Relaxed point defects in GeMg18Se6S13 (R3)

Each is one defect in a periodic cell, named by the atoms that it adds and removes. Nearby atoms may have rearranged, and its site needn't be the most stable one. Unless it was free, the lattice is the bulk crystal's, which may come from another functional.

P in place of one S atom (Ge2Mg36PS25Se12, charge +1, atomic moments summing to 1.3 μB), relaxed in r2SCAN+rVV10:
76
Lattice="-8.1514 -4.7062 6.1056 0 9.4124 6.1056 -8.1514 4.7062 -6.1056" pbc="T T T"
Mg -8.935 2.727 -2.947
Mg -6.052 5.03 -2.937
Mg -9.484 6.366 -2.942
Se -11.2 2.477 -1.533
Se -4.698 3.185 -1.538
P -8.151 4.71 -1.485
Se -8.549 8.453 -1.531
Mg -9.89 0.711 -0.031
Mg -3.435 1.494 0.015
Mg -13.298 2.225 0.014
Mg -6.957 2.986 -0.009
Mg -10.243 4.536 -0.015
Mg -3.826 5.201 -0.031
Mg -7.241 6.602 -0.006
Mg -10.743 8.205 -0.036
Mg -7.732 10.399 0.018
Se -8.561 -1.003 1.53
Se -2.152 -0.275 1.477
S -12.02 0.505 1.525
S -5.593 1.278 1.528
Se -15.47 1.999 1.477
S -2.573 3.459 1.519
S -12.404 4.199 1.524
Se -2.997 7.203 1.532
Se -12.888 7.919 1.526
S -6.458 8.645 1.522
S -9.865 10.153 1.524
Se -6.834 12.397 1.478
S -9.025 2.705 1.562
S -5.979 4.952 1.565
S -9.455 6.465 1.568
Mg -10.76 -1.199 3.009
Mg -11.176 2.401 3.02
Mg -4.636 3.24 3.017
Ge -8.158 4.708 2.956
Mg -1.732 5.397 3.012
Mg -8.633 8.485 3.017
Mg -11.969 9.918 3.012
Mg -4.427 -0.433 3.07
Mg -7.735 0.989 3.067
Mg -14.462 4.053 3.071
Mg -11.586 6.203 3.068
Mg -5.14 6.928 3.065
Mg -5.563 10.5 3.076
Se -7.331 6.676 4.549
S -9.415 -2.994 4.596
S -6.467 -0.749 4.573
S -9.863 0.723 4.582
S -3.497 1.503 4.585
S -13.251 2.272 4.581
Se -6.852 3.011 4.55
Se -10.267 4.441 4.553
S -3.847 5.217 4.58
S -13.723 5.974 4.587
S -0.853 7.465 4.593
S -10.743 8.182 4.574
S -4.269 8.89 4.58
S -14.194 9.642 4.592
S -7.717 10.349 4.583
Mg -8.63 -0.93 6.073
Mg -5.552 1.093 6.124
Mg -12.574 4.258 6.122
Mg -3.029 7.106 6.075
Mg -12.79 7.946 6.071
Mg -6.326 8.769 6.123
Mg -8.95 2.685 6.162
Mg -6 5.029 6.163
Mg -9.509 6.413 6.166
S -7.709 0.986 7.633
S -11.604 6.18 7.633
S -5.154 6.956 7.628
S -8.151 4.707 7.668
Mg -6.93 2.956 9.182
Mg -10.277 4.527 9.181
Mg -7.246 6.635 9.183
Ge -8.15 4.703 12.146

P in place of one S atom (Ge2Mg36PS25Se12, charge +3), loosely relaxed in r2SCAN+rVV10:
76
Lattice="-8.1514 -4.7062 6.1056 0 9.4124 6.1056 -8.1514 4.7062 -6.1056" pbc="T T T"
Mg -8.945 2.703 -2.982
Mg -6 5.051 -2.982
Mg -9.483 6.438 -2.969
Se -11.234 2.559 -1.56
Se -4.752 3.171 -1.59
S -8.133 4.72 -1.513
Se -8.546 8.441 -1.493
Mg -9.899 0.726 -0.082
Mg -3.465 1.486 -0.016
Mg -6.919 2.974 0
Mg -10.235 4.532 0.001
Mg -3.877 5.189 -0.03
Mg -7.229 6.618 0.04
Mg -10.738 8.225 -0.035
Mg -7.696 10.399 0.042
Mg -13.208 2.242 0.135
Se -2.031 -0.245 1.448
S -5.563 1.262 1.429
Se -15.506 1.967 1.409
S -9.078 2.685 1.41
Se -6.89 12.53 1.431
Se -8.616 -1.088 1.475
S -12.018 0.506 1.502
S -2.577 3.427 1.493
S -5.951 4.911 1.497
S -6.446 8.66 1.547
S -9.843 10.158 1.509
S -12.38 4.173 1.639
S -9.385 6.394 1.595
Se -2.994 7.166 1.57
Se -12.856 7.964 1.589
Mg -7.952 0.955 2.766
Ge -8.179 4.709 2.948
Mg -10.818 -1.183 2.979
Mg -4.644 3.171 2.984
Mg -1.777 5.312 2.999
Mg -8.597 8.48 3.036
Mg -11.895 9.961 3.004
Mg -4.49 -0.326 3.113
Mg -11.189 2.393 3.064
Mg -11.545 6.194 3.147
Mg -5.148 6.889 3.059
Mg -5.523 10.448 3.107
Mg -14.474 4.105 3.166
S -9.999 0.701 4.547
S -9.321 -3.054 4.63
P -6.564 -0.161 4.622
S -3.353 1.513 4.624
S -13.342 2.26 4.579
Se -6.799 2.325 4.571
Se -10.31 4.383 4.633
S -3.903 5.161 4.594
S -13.716 6.029 4.635
Se -7.276 6.673 4.614
S -10.742 8.205 4.554
S -4.223 8.866 4.589
S -7.722 10.396 4.551
S -0.792 7.595 4.686
S -14.292 9.776 4.654
Mg -8.648 -0.826 6.079
Mg -12.553 4.242 6.141
Mg -9.522 6.359 6.124
Mg -3.036 7.108 6.087
Mg -12.763 7.948 6.089
Mg -6.319 8.742 6.085
Mg -8.971 2.588 6.169
Mg -5.937 5.112 6.252
Mg -5.37 1.127 6.411
S -8.114 4.629 7.594
S -11.607 6.181 7.66
S -5.14 7.001 7.716
S -7.75 0.977 7.794
Mg -7.319 6.554 9.041
Mg -6.934 2.957 9.202
Mg -10.278 4.502 9.154
Ge -8.151 4.741 12.121

P in place of one S atom (Ge2Mg36PS25Se12, charge +2, atomic moments summing to 0.6 μB), relaxed in r2SCAN+rVV10:
76
Lattice="-8.1514 -4.7062 6.1056 0 9.4124 6.1056 -8.1514 4.7062 -6.1056" pbc="T T T"
Mg -8.957 2.708 -2.993
Mg -6 5.044 -2.992
Mg -9.478 6.447 -2.986
Se -4.744 3.189 -1.572
Se -11.221 2.556 -1.537
S -8.132 4.723 -1.511
Se -8.552 8.432 -1.478
Mg -9.9 0.72 -0.077
Mg -3.441 1.504 -0.015
Mg -6.917 2.978 -0.002
Mg -10.242 4.539 -0.001
Mg -3.867 5.198 -0.026
Mg -7.227 6.623 0.041
Mg -10.748 8.239 -0.033
Mg -7.725 10.412 0.035
Mg -13.2 2.2 0.138
S -5.564 1.282 1.426
S -9.077 2.691 1.412
Se -8.601 -1.079 1.46
Se -2.11 -0.243 1.498
S -12.001 0.487 1.518
Se -15.456 2.034 1.466
S -2.559 3.461 1.508
S -5.95 4.92 1.499
S -6.456 8.655 1.546
S -9.87 10.157 1.527
Se -6.853 12.449 1.484
S -12.362 4.17 1.633
S -9.386 6.393 1.595
Se -3.004 7.176 1.56
Se -12.857 7.958 1.581
Mg -7.948 0.96 2.763
Mg -10.773 -1.228 3.018
Mg -4.63 3.186 2.983
Ge -8.175 4.716 2.951
Mg -1.739 5.387 3.043
Mg -8.609 8.485 3.033
Mg -11.964 9.965 3.045
Mg -4.455 -0.319 3.094
Mg -11.189 2.387 3.066
Mg -14.491 4.075 3.136
Mg -11.552 6.192 3.142
Mg -5.152 6.905 3.058
Mg -5.543 10.492 3.079
S -9.382 -2.967 4.557
P -6.546 -0.149 4.604
S -9.986 0.72 4.554
S -3.346 1.531 4.629
S -13.335 2.26 4.585
Se -6.791 2.338 4.561
Se -10.314 4.386 4.627
S -3.919 5.172 4.6
S -13.722 6.014 4.624
Se -7.28 6.682 4.61
S -0.861 7.497 4.623
S -10.739 8.193 4.559
S -4.238 8.884 4.578
S -14.196 9.773 4.59
S -7.734 10.399 4.554
Mg -8.63 -0.835 6.07
Mg -12.56 4.246 6.14
Mg -9.527 6.365 6.122
Mg -3.036 7.125 6.088
Mg -12.781 7.95 6.084
Mg -6.317 8.758 6.083
Mg -8.97 2.59 6.166
Mg -5.94 5.119 6.253
Mg -5.378 1.121 6.413
S -8.116 4.632 7.596
S -11.605 6.181 7.643
S -5.152 7.014 7.699
S -7.735 0.994 7.774
Mg -7.32 6.553 9.055
Mg -6.942 2.964 9.221
Mg -10.283 4.511 9.164
Ge -8.163 4.741 12.146

P in place of one S atom (Ge4Mg72PS51Se24, charge -1), relaxed in r2SCAN+rVV10:
152
Lattice="8.1514 -4.7062 -12.2112 0 9.4124 -12.2112 8.1514 4.7062 12.2112" pbc="T T T"
S 8.155 4.71 -19.798
Mg 9.362 2.96 -18.282
Mg 6.023 4.531 -18.282
Mg 9.059 6.629 -18.28
S 7.264 2.674 -16.826
S 10.365 4.947 -16.831
S 6.845 6.498 -16.83
Mg 8.562 1.007 -15.251
Ge 8.152 4.71 -15.318
Mg 4.736 6.202 -15.254
Mg 11.156 6.914 -15.253
S 6.434 0.755 -13.733
Se 9.497 2.947 -13.711
Se 5.968 4.429 -13.702
S 12.447 5.189 -13.747
Se 9.01 6.745 -13.718
S 5.574 8.171 -13.745
Mg 7.672 -0.933 -12.248
Mg 10.755 1.103 -12.191
Mg 3.732 4.259 -12.191
Mg 13.272 7.111 -12.246
Mg 3.502 7.941 -12.247
Mg 9.973 8.756 -12.181
Mg 7.361 2.701 -12.142
Mg 10.3 5.023 -12.148
Mg 6.804 6.406 -12.145
Se 9.006 -2.663 -10.658
S 5.59 -1.227 -10.683
S 8.592 0.981 -10.683
Se 5.148 2.507 -10.668
Se 11.566 3.2 -10.671
S 14.587 5.452 -10.678
S 4.696 6.189 -10.68
S 11.181 6.931 -10.719
Se 1.334 7.655 -10.656
Se 7.724 8.408 -10.699
Se 14.102 9.137 -10.652
S 4.277 9.899 -10.682
S 8.157 4.714 -10.634
Mg 6.434 0.714 -9.17
Mg 12.464 5.225 -9.174
Mg 5.559 8.194 -9.168
Mg 6.805 -3 -9.095
Mg 9.974 -0.655 -9.137
Mg 12.896 1.498 -9.146
Mg 3.002 2.206 -9.143
Mg 9.365 2.966 -9.116
Mg 6.036 4.527 -9.117
Mg 2.598 5.807 -9.136
Mg 9.085 6.679 -9.081
Mg 15.504 7.392 -9.093
Mg 11.837 8.964 -9.105
Mg 2.146 9.732 -9.095
Mg 8.604 10.347 -9.092
S 7.256 2.666 -7.67
S 10.363 4.902 -7.67
S 6.796 6.468 -7.667
S 11.152 -2.458 -7.629
Se 7.756 -0.995 -7.616
S 4.288 0.495 -7.63
S 10.722 1.259 -7.626
S 13.739 3.466 -7.628
S 3.884 4.193 -7.623
S 0.446 5.679 -7.629
Se 13.329 7.196 -7.616
Se 3.404 7.908 -7.62
P 9.832 8.639 -7.62
S 6.389 10.174 -7.625
S 12.888 10.926 -7.627
Ge 8.161 4.73 -6.165
Mg 7.727 8.483 -6.184
Mg 5.549 -1.223 -6.127
Mg 11.884 -0.45 -6.089
Mg 8.563 1.007 -6.096
Mg 5.13 2.408 -6.144
Mg 11.653 3.243 -6.144
Mg 1.82 4.05 -6.09
Mg 14.582 5.42 -6.122
Mg 4.744 6.203 -6.096
Mg 11.112 6.972 -6.145
Mg 4.321 9.919 -6.123
Mg 10.733 10.462 -6.117
Se 3.403 -1.511 -4.576
S 9.845 -0.764 -4.575
S 6.428 0.744 -4.576
S 12.855 1.49 -4.579
S 3.006 2.243 -4.575
Se 9.49 2.942 -4.553
Se 15.9 3.709 -4.563
Se 5.954 4.42 -4.551
S 12.436 5.206 -4.584
S 2.567 5.974 -4.573
S 5.591 8.172 -4.581
Se 5.142 11.921 -4.564
Se 8.998 6.723 -4.52
S 12.07 8.921 -4.53
S 8.572 10.415 -4.536
Mg 7.672 -0.938 -3.09
Mg 4.311 0.499 -3.074
Mg 13.696 3.498 -3.078
Mg 13.274 7.118 -3.093
Mg 3.515 7.941 -3.095
Mg 6.438 10.121 -3.074
Mg 14.181 -0.172 -3.015
Mg 10.746 1.107 -3.036
Mg 0.903 1.919 -3.012
Mg 7.353 2.688 -2.993
Mg 3.737 4.256 -3.035
Mg 10.303 5.025 -2.993
Mg 6.805 6.404 -2.993
Mg 9.971 8.763 -3.043
Mg 9.357 12.373 -3.015
S 2.206 0.24 -1.566
S 14.981 1.798 -1.565
S 12.04 -0.499 -1.525
S 8.586 0.975 -1.529
Se 5.145 2.496 -1.509
Se 11.565 3.214 -1.519
S 1.695 3.941 -1.52
S 8.15 4.696 -1.47
S 4.706 6.184 -1.524
S 11.161 6.954 -1.514
Se 7.752 8.41 -1.507
S 10.712 10.683 -1.51
S 7.247 12.095 -1.55
Mg 6.433 0.709 -0.014
Mg 12.883 1.501 0.015
Mg 3.001 2.201 0.012
Mg 9.363 2.956 0.045
Mg 12.47 5.22 -0.015
Mg 9.053 6.625 0.045
Mg 5.554 8.19 -0.016
Mg 8.558 10.413 0.016
Mg 6.043 4.52 0.051
S 10.733 1.293 1.498
S 7.261 2.665 1.502
S 3.892 4.197 1.535
S 10.365 4.952 1.493
S 6.826 6.506 1.48
S 9.845 8.647 1.538
Mg 5.131 2.4 3.021
Mg 11.658 3.227 3.018
Ge 8.161 4.683 3.013
Mg 7.671 8.47 3.016
Se 9.484 2.984 4.602
Se 5.958 4.428 4.606
Se 9.005 6.75 4.605
Mg 7.353 2.676 6.165
Mg 10.297 5.024 6.166
Mg 6.803 6.409 6.164
S 8.144 4.714 7.677
Ge 8.129 4.701 12.169
